Relaxed structures from a DFT study of interstitial C at the coincidence interface of tetragonal MoSi2(110) with Ru(0001)

They can include metastable forms and reference structures, such as a clean host or a free molecule. Learned potentials proposed many of the starting structures, and made any amorphous part.

A periodic cell (CMo42Ru76Si84), relaxed in r2SCAN with the first 40 atoms held:
203
Lattice="11.2827 3.9183 0 2.2264 11.755 0 -0.1415 0.4858 22.0889" pbc="T T T"
Ru 4.517 6.763 18.339
Ru 7.718 11.385 18.328
Ru 2.118 11.882 18.348
Ru 8.414 4.146 18.404
Ru 5.794 4.339 18.433
Ru 3.049 4.601 18.406
Ru 10.044 6.391 18.44
Ru 10.327 11.201 18.42
Ru 9.198 13.716 18.431
Ru 4.152 2.087 18.53
Ru 1.459 2.294 18.458
Ru 1.868 7.049 18.457
Ru 11.603 8.72 18.48
Ru 8.821 8.961 18.473
Ru 7.291 6.722 18.571
Ru 6.128 9.218 18.63
Ru 3.401 9.275 18.559
Ru 4.854 11.588 18.589
Ru 11.992 13.379 18.613
Si 0.218 2.161 20.59
Si 4.746 4.825 20.564
Si 9.343 4.796 20.554
Si 2.537 6.048 20.6
Si 4.74 10 20.601
Si 9.266 10.03 20.606
Si 9.257 12.56 20.561
Mo 2.497 3.477 20.746
Mo 4.809 7.426 20.72
Si 2.464 8.647 20.668
Si 7.117 8.63 20.689
Mo 2.495 11.251 20.725
Mo 6.958 11.342 20.727
Mo 11.532 11.267 20.733
Si 4.717 12.712 20.682
Si 4.84 2.19 20.785
Mo 7.038 3.479 20.784
Si 7.064 5.976 20.786
Mo 9.29 7.379 20.767
Si 11.446 14.008 20.783
Si 11.501 8.676 20.881
Si 3.789 6.265 0.834
Si 6.013 10.174 0.838
Si 3.745 11.466 0.844
Si 8.256 11.476 0.838
Si 1.518 2.336 0.866
Si 6.06 2.348 0.894
Si 3.776 3.641 0.856
Si 8.303 3.638 0.863
Mo 10.56 4.94 0.886
Mo 1.53 4.952 0.881
Mo 6.029 4.953 0.885
Si 8.304 6.255 0.88
Si 10.517 7.546 0.915
Si 1.502 7.551 0.86
Si 6.029 7.562 0.861
Mo 3.77 8.857 0.865
Mo 8.274 8.879 0.869
Si 10.54 10.176 0.856
Mo 5.999 12.789 0.872
Mo 10.528 12.765 0.876
Si 12.803 14.087 0.872
Si 0.38 1.676 3.124
Mo 2.645 2.995 3.133
Mo 7.166 2.992 3.133
Si 4.909 4.307 3.131
Si 9.435 4.304 3.124
Si 2.632 5.602 3.135
Si 7.142 5.6 3.124
Mo 4.894 6.911 3.132
Mo 9.409 6.913 3.14
Si 2.646 8.222 3.117
Si 7.158 8.228 3.119
Si 11.683 8.227 3.135
Si 4.875 9.515 3.116
Si 9.392 9.521 3.124
Mo 2.626 10.825 3.131
Mo 7.138 10.831 3.127
Mo 11.659 10.828 3.133
Si 4.885 12.139 3.12
Si 9.404 12.139 3.123
Si 7.117 13.436 3.125
Si 11.64 13.43 3.118
Si 1.521 2.353 5.396
Si 6.045 2.359 5.382
Si 3.749 3.647 5.394
Si 8.283 3.652 5.377
Mo 1.503 4.962 5.392
Mo 6.023 4.958 5.385
Mo 10.544 4.956 5.388
Si 3.766 6.269 5.384
Si 8.292 6.268 5.393
Si 1.487 7.562 5.388
Si 5.998 7.559 5.385
Si 10.524 7.561 5.399
Mo 3.752 8.873 5.387
Mo 8.272 8.873 5.379
Si 6.017 10.189 5.385
Si 10.538 10.189 5.392
Si 3.737 11.481 5.387
Si 8.247 11.479 5.381
Mo 5.995 12.795 5.376
Mo 10.516 12.796 5.383
Si 12.792 14.106 5.384
Mo 2.626 3.01 7.647
Mo 7.163 3.024 7.631
Si 4.89 4.324 7.644
Mo 4.871 6.911 7.644
Mo 9.411 6.912 7.648
Si 7.165 8.238 7.607
Si 9.378 9.532 7.646
Mo 2.627 10.833 7.649
Mo 7.121 10.845 7.622
Mo 11.64 10.843 7.649
Si 9.37 12.159 7.638
Si 7.084 13.436 7.585
Si 11.63 13.442 7.614
Si 0.389 1.698 7.674
Si 9.437 4.317 7.669
Si 2.604 5.606 7.689
Si 7.147 5.613 7.659
Si 2.625 8.227 7.665
Si 11.651 8.228 7.661
Si 4.881 9.528 7.651
Si 4.872 12.152 7.669
Si 5.953 2.37 9.683
Si 6.04 7.596 9.742
Mo 8.253 8.883 9.843
Mo 10.48 12.822 9.83
Si 12.709 14.079 9.843
Si 3.757 3.727 9.944
Mo 1.449 4.927 9.89
Mo 10.595 4.942 9.875
Mo 6.019 4.99 9.877
Si 10.432 7.639 9.934
Mo 3.77 8.871 9.867
Si 10.478 10.31 9.853
Si 3.769 11.382 9.93
Mo 5.996 12.856 9.867
Si 1.524 2.35 10.007
Si 8.332 3.783 10.029
Si 3.733 6.301 10.027
Si 8.277 6.264 10.007
Si 6.029 10.178 10.041
Si 8.146 11.447 10.021
Si 1.54 7.512 10.052
C 9.209 13.616 11.265
Ru 5.513 2.892 12.034
Ru 2.866 3.041 12.049
Ru 11.436 7.025 11.986
Ru 10.286 9.508 12.034
Ru 3.648 12.49 12.015
Ru 5.959 7.509 12.147
Ru 2.134 10.224 12.091
Ru 7.237 5.079 12.203
Ru 4.41 5.294 12.166
Ru 8.738 7.282 12.153
Ru 3.23 7.726 12.22
Ru 7.508 9.832 12.188
Ru 4.827 10.015 12.177
Ru 9.115 11.928 12.223
Ru 11.805 11.881 12.19
Ru 10.732 14.36 12.196
Ru 9.856 4.869 12.286
Ru 1.762 5.56 12.284
Ru 6.363 12.18 12.259
Ru 4.213 2.098 14.228
Ru 1.485 2.309 14.25
Ru 11.58 8.687 14.241
Ru 2.192 11.794 14.243
Ru 8.46 4.152 14.337
Ru 5.785 4.349 14.267
Ru 3.007 4.549 14.265
Ru 10.057 6.469 14.259
Ru 7.302 6.666 14.257
Ru 4.571 6.847 14.253
Ru 8.845 8.904 14.276
Ru 6.092 9.109 14.255
Ru 3.383 9.331 14.288
Ru 10.421 11.107 14.261
Ru 7.655 11.368 14.327
Ru 4.896 11.595 14.274
Ru 11.976 13.44 14.273
Ru 9.167 13.685 14.285
Ru 1.834 7.078 14.355
Ru 2.906 2.986 16.341
Ru 9.904 4.87 16.289
Ru 4.458 5.229 16.275
Ru 9.103 12.083 16.283
Ru 5.599 2.78 16.373
Ru 7.17 5.124 16.397
Ru 1.715 5.473 16.381
Ru 11.473 7.122 16.375
Ru 8.727 7.335 16.357
Ru 5.99 7.549 16.39
Ru 3.276 7.768 16.361
Ru 10.262 9.572 16.381
Ru 7.509 9.773 16.361
Ru 4.796 10.01 16.375
Ru 2.078 10.224 16.384
Ru 11.795 11.87 16.374
Ru 6.315 12.278 16.39
Ru 3.607 12.479 16.35
Ru 10.656 14.301 16.377

A periodic cell (CMo42Ru76Si84), relaxed in r2SCAN with the first 40 atoms held:
203
Lattice="11.2827 3.9183 0 2.2264 11.755 0 -0.1415 0.4858 22.0889" pbc="T T T"
Ru 4.517 6.763 18.339
Ru 7.718 11.385 18.328
Ru 2.118 11.882 18.348
Ru 8.414 4.146 18.404
Ru 5.794 4.339 18.433
Ru 3.049 4.601 18.406
Ru 10.044 6.391 18.44
Ru 10.327 11.201 18.42
Ru 9.198 13.716 18.431
Ru 4.152 2.087 18.53
Ru 1.459 2.294 18.458
Ru 1.868 7.049 18.457
Ru 11.603 8.72 18.48
Ru 8.821 8.961 18.473
Ru 7.291 6.722 18.571
Ru 6.128 9.218 18.63
Ru 3.401 9.275 18.559
Ru 4.854 11.588 18.589
Ru 11.992 13.379 18.613
Si 0.218 2.161 20.59
Si 4.746 4.825 20.564
Si 9.343 4.796 20.554
Si 2.537 6.048 20.6
Si 4.74 10 20.601
Si 9.266 10.03 20.606
Si 9.257 12.56 20.561
Mo 2.497 3.477 20.746
Mo 4.809 7.426 20.72
Si 2.464 8.647 20.668
Si 7.117 8.63 20.689
Mo 2.495 11.251 20.725
Mo 6.958 11.342 20.727
Mo 11.532 11.267 20.733
Si 4.717 12.712 20.682
Si 4.84 2.19 20.785
Mo 7.038 3.479 20.784
Si 7.064 5.976 20.786
Mo 9.29 7.379 20.767
Si 11.446 14.008 20.783
Si 11.501 8.676 20.881
Si 3.794 6.251 0.832
Si 6.018 10.162 0.837
Si 3.75 11.453 0.845
Si 8.26 11.464 0.838
Si 1.523 2.322 0.867
Si 6.065 2.334 0.896
Si 3.78 3.627 0.858
Si 8.307 3.624 0.865
Mo 1.534 4.939 0.881
Mo 6.033 4.939 0.885
Mo 10.563 4.926 0.887
Si 8.309 6.24 0.88
Si 1.507 7.539 0.859
Si 6.033 7.548 0.86
Si 10.522 7.531 0.914
Mo 3.775 8.844 0.865
Mo 8.277 8.865 0.868
Si 10.545 10.162 0.854
Mo 6.003 12.776 0.873
Mo 10.532 12.751 0.876
Si 12.808 14.074 0.872
Si 0.388 1.649 3.127
Mo 2.654 2.969 3.135
Mo 7.174 2.965 3.138
Si 4.919 4.279 3.134
Si 9.442 4.277 3.13
Si 2.643 5.574 3.134
Si 7.15 5.571 3.126
Mo 4.903 6.883 3.131
Mo 9.417 6.886 3.139
Si 2.657 8.197 3.112
Si 7.164 8.201 3.112
Si 11.693 8.199 3.132
Si 4.884 9.49 3.115
Si 9.4 9.495 3.12
Mo 2.635 10.8 3.132
Mo 7.147 10.806 3.127
Mo 11.668 10.802 3.13
Si 4.896 12.115 3.128
Si 9.412 12.114 3.122
Si 7.126 13.41 3.131
Si 11.648 13.405 3.119
Si 1.537 2.313 5.4
Si 6.055 2.316 5.398
Si 3.766 3.607 5.403
Si 8.29 3.606 5.396
Mo 1.517 4.921 5.388
Mo 6.037 4.916 5.392
Mo 10.555 4.916 5.391
Si 3.782 6.229 5.383
Si 8.301 6.224 5.391
Si 1.507 7.525 5.371
Si 6.01 7.521 5.381
Si 10.535 7.517 5.393
Mo 3.767 8.836 5.383
Mo 8.282 8.833 5.37
Si 6.029 10.155 5.385
Si 10.556 10.151 5.377
Si 3.751 11.445 5.391
Si 8.257 11.447 5.381
Mo 6.011 12.76 5.388
Mo 10.53 12.755 5.383
Si 12.805 14.069 5.385
Mo 4.892 6.869 7.638
Mo 9.422 6.858 7.645
Si 7.174 8.187 7.603
Si 11.674 8.166 7.646
Si 4.896 9.487 7.648
Si 9.369 9.475 7.581
Mo 2.642 10.785 7.648
Mo 7.136 10.797 7.623
Mo 11.673 10.791 7.625
Si 9.398 12.09 7.641
Si 11.646 13.394 7.611
Si 0.402 1.642 7.68
Mo 2.645 2.964 7.654
Mo 7.173 2.958 7.661
Si 4.916 4.267 7.662
Si 9.445 4.261 7.681
Si 2.633 5.557 7.679
Si 7.159 5.559 7.665
Si 2.649 8.183 7.655
Si 4.891 12.112 7.675
Si 7.119 13.407 7.653
Si 6.062 7.536 9.742
Si 10.501 10.072 9.68
Mo 8.283 8.848 9.832
Mo 10.532 12.712 9.829
Si 12.721 14.025 9.832
Si 3.824 3.652 9.947
Mo 1.474 4.877 9.882
Mo 6.035 4.95 9.879
Mo 10.603 4.878 9.886
Si 10.446 7.537 9.922
Mo 3.789 8.824 9.863
Si 3.782 11.347 9.946
Mo 5.995 12.805 9.885
Si 8.344 13.973 9.86
Si 1.536 2.308 10.015
Si 3.765 6.247 10.021
Si 8.294 6.186 10.014
Si 1.602 7.455 10.027
Si 6.042 10.121 10.026
Si 8.142 11.411 10.019
Si 8.305 3.683 10.056
C 10.399 11.216 11.263
Ru 5.578 2.869 12.02
Ru 11.446 7.035 11.993
Ru 10.255 9.433 12.046
Ru 3.654 12.502 12.028
Ru 2.881 3.051 12.051
Ru 8.716 7.27 12.143
Ru 5.962 7.532 12.143
Ru 2.123 10.262 12.078
Ru 7.226 5.048 12.21
Ru 4.418 5.292 12.173
Ru 3.25 7.726 12.221
Ru 7.489 9.843 12.178
Ru 4.816 10.036 12.161
Ru 11.92 11.972 12.203
Ru 8.998 12.184 12.202
Ru 10.602 14.332 12.195
Ru 9.841 4.855 12.291
Ru 1.78 5.553 12.272
Ru 6.367 12.209 12.277
Ru 11.569 8.703 14.225
Ru 2.188 11.808 14.244
Ru 4.207 2.108 14.252
Ru 1.489 2.319 14.252
Ru 5.778 4.375 14.285
Ru 3.007 4.553 14.268
Ru 10.05 6.473 14.257
Ru 7.296 6.671 14.251
Ru 4.573 6.852 14.254
Ru 1.824 7.085 14.34
Ru 8.852 8.915 14.256
Ru 6.088 9.12 14.254
Ru 3.377 9.343 14.281
Ru 10.389 11.15 14.27
Ru 7.652 11.373 14.323
Ru 4.895 11.603 14.275
Ru 11.961 13.491 14.274
Ru 9.158 13.725 14.268
Ru 8.456 4.162 14.355
Ru 2.9 2.995 16.348
Ru 9.905 4.88 16.296
Ru 4.451 5.24 16.282
Ru 8.725 7.346 16.349
Ru 11.794 11.885 16.349
Ru 9.092 12.108 16.282
Ru 5.601 2.786 16.372
Ru 7.171 5.13 16.391
Ru 1.71 5.479 16.39
Ru 11.469 7.133 16.371
Ru 5.987 7.557 16.389
Ru 3.269 7.773 16.355
Ru 10.261 9.578 16.381
Ru 7.507 9.775 16.372
Ru 4.793 10.014 16.373
Ru 2.076 10.229 16.382
Ru 6.319 12.28 16.376
Ru 3.606 12.486 16.351
Ru 10.649 14.308 16.396

A periodic cell (CMo42Ru76Si84), relaxed in r2SCAN with the first 40 atoms held:
203
Lattice="11.2827 3.9183 0 2.2264 11.755 0 -0.1415 0.4858 22.0889" pbc="T T T"
Ru 4.517 6.763 18.339
Ru 7.718 11.385 18.328
Ru 2.118 11.882 18.348
Ru 8.414 4.146 18.404
Ru 5.794 4.339 18.433
Ru 3.049 4.601 18.406
Ru 10.044 6.391 18.44
Ru 10.327 11.201 18.42
Ru 9.198 13.716 18.431
Ru 4.152 2.087 18.53
Ru 1.459 2.294 18.458
Ru 1.868 7.049 18.457
Ru 11.603 8.72 18.48
Ru 8.821 8.961 18.473
Ru 7.291 6.722 18.571
Ru 6.128 9.218 18.63
Ru 3.401 9.275 18.559
Ru 4.854 11.588 18.589
Ru 11.992 13.379 18.613
Si 0.218 2.161 20.59
Si 4.746 4.825 20.564
Si 9.343 4.796 20.554
Si 2.537 6.048 20.6
Si 4.74 10 20.601
Si 9.266 10.03 20.606
Si 9.257 12.56 20.561
Mo 2.497 3.477 20.746
Mo 4.809 7.426 20.72
Si 2.464 8.647 20.668
Si 7.117 8.63 20.689
Mo 2.495 11.251 20.725
Mo 6.958 11.342 20.727
Mo 11.532 11.267 20.733
Si 4.717 12.712 20.682
Si 4.84 2.19 20.785
Mo 7.038 3.479 20.784
Si 7.064 5.976 20.786
Mo 9.29 7.379 20.767
Si 11.446 14.008 20.783
Si 11.501 8.676 20.881
Si 3.8 6.262 0.834
Si 6.024 10.172 0.839
Si 3.757 11.463 0.843
Si 8.266 11.473 0.837
Si 1.529 2.333 0.868
Si 6.07 2.345 0.895
Si 3.787 3.638 0.856
Si 8.313 3.635 0.862
Mo 1.54 4.95 0.879
Mo 10.571 4.937 0.885
Mo 6.04 4.951 0.885
Si 8.314 6.251 0.881
Si 1.512 7.549 0.858
Si 10.527 7.543 0.915
Si 6.04 7.559 0.86
Mo 3.783 8.855 0.864
Mo 8.284 8.876 0.869
Si 10.551 10.172 0.856
Mo 6.01 12.787 0.872
Mo 10.538 12.762 0.876
Si 12.814 14.084 0.869
Si 0.401 1.671 3.122
Mo 2.666 2.989 3.133
Mo 7.186 2.986 3.134
Si 4.929 4.301 3.134
Si 9.454 4.299 3.126
Si 2.653 5.595 3.133
Si 7.162 5.593 3.125
Mo 4.915 6.905 3.13
Mo 9.429 6.908 3.139
Si 2.668 8.216 3.114
Si 7.178 8.223 3.119
Si 11.704 8.22 3.134
Si 4.898 9.511 3.114
Si 9.412 9.515 3.122
Mo 2.648 10.821 3.127
Mo 7.159 10.826 3.128
Mo 11.679 10.822 3.13
Si 4.909 12.136 3.125
Si 9.423 12.133 3.123
Si 7.138 13.431 3.128
Si 11.66 13.424 3.112
Si 1.554 2.344 5.399
Si 6.069 2.349 5.393
Si 3.781 3.637 5.401
Si 8.306 3.641 5.382
Mo 1.534 4.949 5.387
Mo 10.572 4.948 5.383
Mo 6.051 4.951 5.386
Si 3.797 6.258 5.381
Si 8.318 6.259 5.391
Si 1.52 7.551 5.376
Si 6.028 7.553 5.383
Si 10.553 7.55 5.397
Mo 3.785 8.864 5.38
Mo 8.302 8.867 5.38
Si 6.051 10.184 5.392
Si 10.569 10.176 5.389
Si 3.773 11.476 5.375
Si 8.274 11.472 5.382
Mo 6.03 12.788 5.385
Mo 10.546 12.786 5.376
Si 12.822 14.099 5.374
Mo 7.191 3.007 7.637
Mo 4.909 6.907 7.64
Mo 9.445 6.901 7.646
Si 2.667 8.212 7.639
Si 7.201 8.231 7.608
Si 9.419 9.52 7.646
Mo 2.676 10.828 7.617
Mo 7.168 10.839 7.644
Mo 11.689 10.822 7.633
Si 9.423 12.138 7.612
Si 11.659 13.429 7.596
Si 0.424 1.686 7.675
Mo 2.668 2.996 7.653
Si 4.934 4.303 7.66
Si 9.463 4.309 7.654
Si 2.65 5.587 7.682
Si 7.176 5.603 7.66
Si 11.691 8.211 7.654
Si 4.921 9.521 7.653
Si 4.922 12.149 7.667
Si 7.145 13.446 7.653
Si 6.084 7.579 9.744
Si 12.819 14.117 9.732
Mo 8.294 8.879 9.843
Mo 10.587 12.803 9.824
Si 8.383 13.996 9.837
Mo 1.501 4.894 9.885
Mo 10.614 4.914 9.868
Mo 6.05 4.994 9.876
Si 10.465 7.638 9.916
Mo 3.788 8.862 9.862
Si 10.52 10.291 9.853
Si 3.834 11.397 9.929
Mo 6.036 12.841 9.884
Si 1.556 2.327 10.01
Si 3.836 3.683 9.96
Si 8.313 3.757 10.014
Si 8.312 6.244 10.009
Si 3.788 6.278 10.016
Si 1.598 7.439 10.002
Si 6.074 10.174 10.033
Si 8.222 11.445 10.07
C 11.867 13.435 11.334
Ru 5.538 2.857 11.981
Ru 11.424 7.026 11.973
Ru 3.627 12.501 12.038
Ru 2.859 3.046 12.06
Ru 5.944 7.524 12.146
Ru 10.242 9.513 12.055
Ru 2.208 10.279 12.089
Ru 7.21 5.065 12.21
Ru 4.406 5.275 12.166
Ru 8.713 7.279 12.158
Ru 3.248 7.701 12.21
Ru 7.513 9.848 12.185
Ru 4.833 10.018 12.166
Ru 11.759 11.714 12.185
Ru 9.096 12.085 12.235
Ru 10.432 14.397 12.203
Ru 9.832 4.877 12.28
Ru 1.761 5.532 12.28
Ru 6.382 12.197 12.272
Ru 4.193 2.097 14.244
Ru 1.475 2.316 14.25
Ru 11.562 8.689 14.244
Ru 2.171 11.801 14.234
Ru 8.45 4.154 14.345
Ru 5.767 4.359 14.283
Ru 3 4.547 14.269
Ru 10.045 6.47 14.26
Ru 7.287 6.668 14.254
Ru 4.562 6.842 14.257
Ru 1.825 7.08 14.338
Ru 8.828 8.9 14.278
Ru 6.083 9.114 14.253
Ru 3.365 9.33 14.268
Ru 10.363 11.113 14.255
Ru 7.643 11.369 14.342
Ru 4.89 11.594 14.271
Ru 11.926 13.445 14.286
Ru 9.113 13.691 14.274
Ru 2.892 2.988 16.347
Ru 9.898 4.872 16.305
Ru 4.448 5.234 16.282
Ru 11.778 11.861 16.348
Ru 9.092 12.095 16.304
Ru 3.596 12.479 16.345
Ru 5.589 2.783 16.373
Ru 7.166 5.121 16.385
Ru 1.707 5.479 16.373
Ru 11.464 7.125 16.377
Ru 8.72 7.334 16.358
Ru 5.98 7.55 16.389
Ru 3.269 7.773 16.37
Ru 10.256 9.574 16.381
Ru 7.499 9.771 16.368
Ru 4.782 10.01 16.367
Ru 2.07 10.225 16.378
Ru 6.306 12.277 16.384
Ru 10.631 14.305 16.376

A periodic cell (CMo42Ru76Si84), relaxed in r2SCAN with the first 40 atoms held:
203
Lattice="11.2827 3.9183 0 2.2264 11.755 0 -0.1415 0.4858 22.0889" pbc="T T T"
Ru 4.517 6.763 18.339
Ru 7.718 11.385 18.328
Ru 2.118 11.882 18.348
Ru 8.414 4.146 18.404
Ru 5.794 4.339 18.433
Ru 3.049 4.601 18.406
Ru 10.044 6.391 18.44
Ru 10.327 11.201 18.42
Ru 9.198 13.716 18.431
Ru 4.152 2.087 18.53
Ru 1.459 2.294 18.458
Ru 1.868 7.049 18.457
Ru 11.603 8.72 18.48
Ru 8.821 8.961 18.473
Ru 7.291 6.722 18.571
Ru 6.128 9.218 18.63
Ru 3.401 9.275 18.559
Ru 4.854 11.588 18.589
Ru 11.992 13.379 18.613
Si 0.218 2.161 20.59
Si 4.746 4.825 20.564
Si 9.343 4.796 20.554
Si 2.537 6.048 20.6
Si 4.74 10 20.601
Si 9.266 10.03 20.606
Si 9.257 12.56 20.561
Mo 2.497 3.477 20.746
Mo 4.809 7.426 20.72
Si 2.464 8.647 20.668
Si 7.117 8.63 20.689
Mo 2.495 11.251 20.725
Mo 6.958 11.342 20.727
Mo 11.532 11.267 20.733
Si 4.717 12.712 20.682
Si 4.84 2.19 20.785
Mo 7.038 3.479 20.784
Si 7.064 5.976 20.786
Mo 9.29 7.379 20.767
Si 11.446 14.008 20.783
Si 11.501 8.676 20.881
Si 3.807 6.259 0.834
Si 6.031 10.169 0.841
Si 3.763 11.459 0.845
Si 8.272 11.47 0.838
Si 1.536 2.329 0.868
Si 6.077 2.341 0.896
Si 3.793 3.635 0.855
Si 8.32 3.631 0.863
Mo 1.547 4.947 0.879
Mo 6.046 4.947 0.886
Mo 10.577 4.933 0.887
Si 8.321 6.247 0.879
Si 1.52 7.546 0.859
Si 10.534 7.539 0.914
Si 6.046 7.556 0.861
Mo 3.789 8.852 0.865
Mo 8.29 8.873 0.869
Si 10.557 10.169 0.857
Mo 6.016 12.783 0.873
Mo 10.545 12.758 0.878
Si 12.82 14.08 0.873
Si 0.413 1.663 3.123
Mo 2.678 2.982 3.133
Mo 7.197 2.98 3.136
Si 4.941 4.293 3.132
Si 9.466 4.291 3.127
Si 2.667 5.589 3.134
Si 7.173 5.586 3.123
Mo 4.927 6.899 3.133
Mo 9.441 6.901 3.138
Si 2.68 8.21 3.118
Si 7.19 8.216 3.118
Si 11.718 8.215 3.131
Si 4.908 9.504 3.118
Si 9.424 9.51 3.122
Mo 2.66 10.813 3.134
Mo 7.171 10.819 3.129
Mo 11.693 10.816 3.132
Si 4.92 12.128 3.129
Si 9.435 12.126 3.126
Si 7.149 13.423 3.129
Si 11.672 13.417 3.119
Si 1.572 2.333 5.401
Si 6.088 2.335 5.396
Si 3.798 3.626 5.398
Si 8.324 3.625 5.383
Mo 1.554 4.94 5.388
Mo 6.067 4.944 5.387
Mo 10.589 4.939 5.389
Si 8.338 6.248 5.386
Si 3.816 6.25 5.388
Si 1.538 7.545 5.384
Si 6.046 7.544 5.384
Si 10.576 7.545 5.38
Mo 3.804 8.853 5.393
Mo 8.322 8.855 5.378
Si 6.066 10.175 5.393
Si 10.589 10.172 5.391
Si 3.785 11.463 5.389
Si 8.294 11.466 5.388
Mo 6.043 12.78 5.385
Mo 10.565 12.774 5.379
Si 12.839 14.086 5.388
Mo 7.211 2.99 7.631
Si 7.203 5.573 7.627
Mo 9.47 6.891 7.639
Si 7.232 8.226 7.607
Si 9.447 9.525 7.631
Mo 7.177 10.828 7.626
Mo 11.718 10.811 7.632
Si 7.163 13.428 7.645
Si 11.681 13.409 7.619
Si 0.451 1.667 7.673
Mo 2.686 2.985 7.652
Si 4.946 4.278 7.653
Si 9.494 4.271 7.658
Si 2.673 5.579 7.684
Mo 4.943 6.888 7.667
Si 2.684 8.204 7.67
Si 11.72 8.204 7.652
Si 4.935 9.517 7.655
Mo 2.687 10.81 7.651
Si 4.939 12.136 7.676
Si 9.441 12.127 7.652
Si 6.059 7.7 9.735
Mo 6.127 4.928 9.841
Si 8.493 6.125 9.821
Mo 8.343 8.922 9.812
Si 10.564 10.274 9.848
Mo 10.572 12.766 9.83
Si 8.399 13.971 9.822
Si 12.77 14.056 9.819
Mo 1.534 4.896 9.889
Mo 10.653 4.896 9.871
Si 10.502 7.664 9.915
Mo 3.817 8.853 9.883
Si 3.845 11.381 9.946
Mo 6.058 12.833 9.888
Si 1.577 2.327 10.018
Si 3.875 3.675 9.969
Si 3.778 6.276 9.997
Si 8.283 11.438 10.031
Si 8.362 3.651 10.061
Si 1.572 7.503 10.077
Si 6.106 10.213 10.062
C 7.057 6.56 11.021
Ru 5.531 2.873 11.949
Ru 11.405 7.021 11.977
Ru 2.855 3.039 12.066
Ru 4.372 5.281 12.116
Ru 8.699 7.294 12.073
Ru 10.227 9.518 12.066
Ru 2.09 10.243 12.103
Ru 3.586 12.493 12.053
Ru 5.836 7.622 12.197
Ru 3.193 7.73 12.233
Ru 7.492 9.858 12.179
Ru 4.787 10.056 12.182
Ru 11.743 11.893 12.188
Ru 9.123 12.107 12.205
Ru 10.567 14.285 12.2
Ru 9.849 4.835 12.293
Ru 7.14 4.954 12.269
Ru 1.711 5.566 12.28
Ru 6.362 12.2 12.272
Ru 4.185 2.101 14.241
Ru 10.016 6.472 14.233
Ru 11.547 8.686 14.234
Ru 10.366 11.126 14.234
Ru 1.466 2.317 14.25
Ru 8.457 4.142 14.348
Ru 5.733 4.356 14.293
Ru 2.986 4.555 14.261
Ru 7.272 6.671 14.297
Ru 4.534 6.839 14.264
Ru 1.801 7.082 14.348
Ru 8.813 8.888 14.256
Ru 6.07 9.134 14.27
Ru 3.355 9.339 14.285
Ru 7.644 11.376 14.326
Ru 4.883 11.606 14.283
Ru 2.166 11.801 14.256
Ru 11.935 13.455 14.257
Ru 9.12 13.7 14.255
Ru 2.887 2.995 16.346
Ru 9.893 4.877 16.308
Ru 4.434 5.232 16.293
Ru 11.768 11.873 16.346
Ru 9.093 12.1 16.279
Ru 5.587 2.779 16.371
Ru 7.157 5.115 16.39
Ru 1.699 5.477 16.377
Ru 11.449 7.125 16.369
Ru 8.722 7.338 16.354
Ru 5.969 7.563 16.398
Ru 3.257 7.772 16.357
Ru 10.245 9.577 16.372
Ru 7.504 9.775 16.373
Ru 4.781 10.017 16.374
Ru 2.059 10.226 16.381
Ru 6.311 12.28 16.381
Ru 3.594 12.484 16.352
Ru 10.631 14.297 16.373
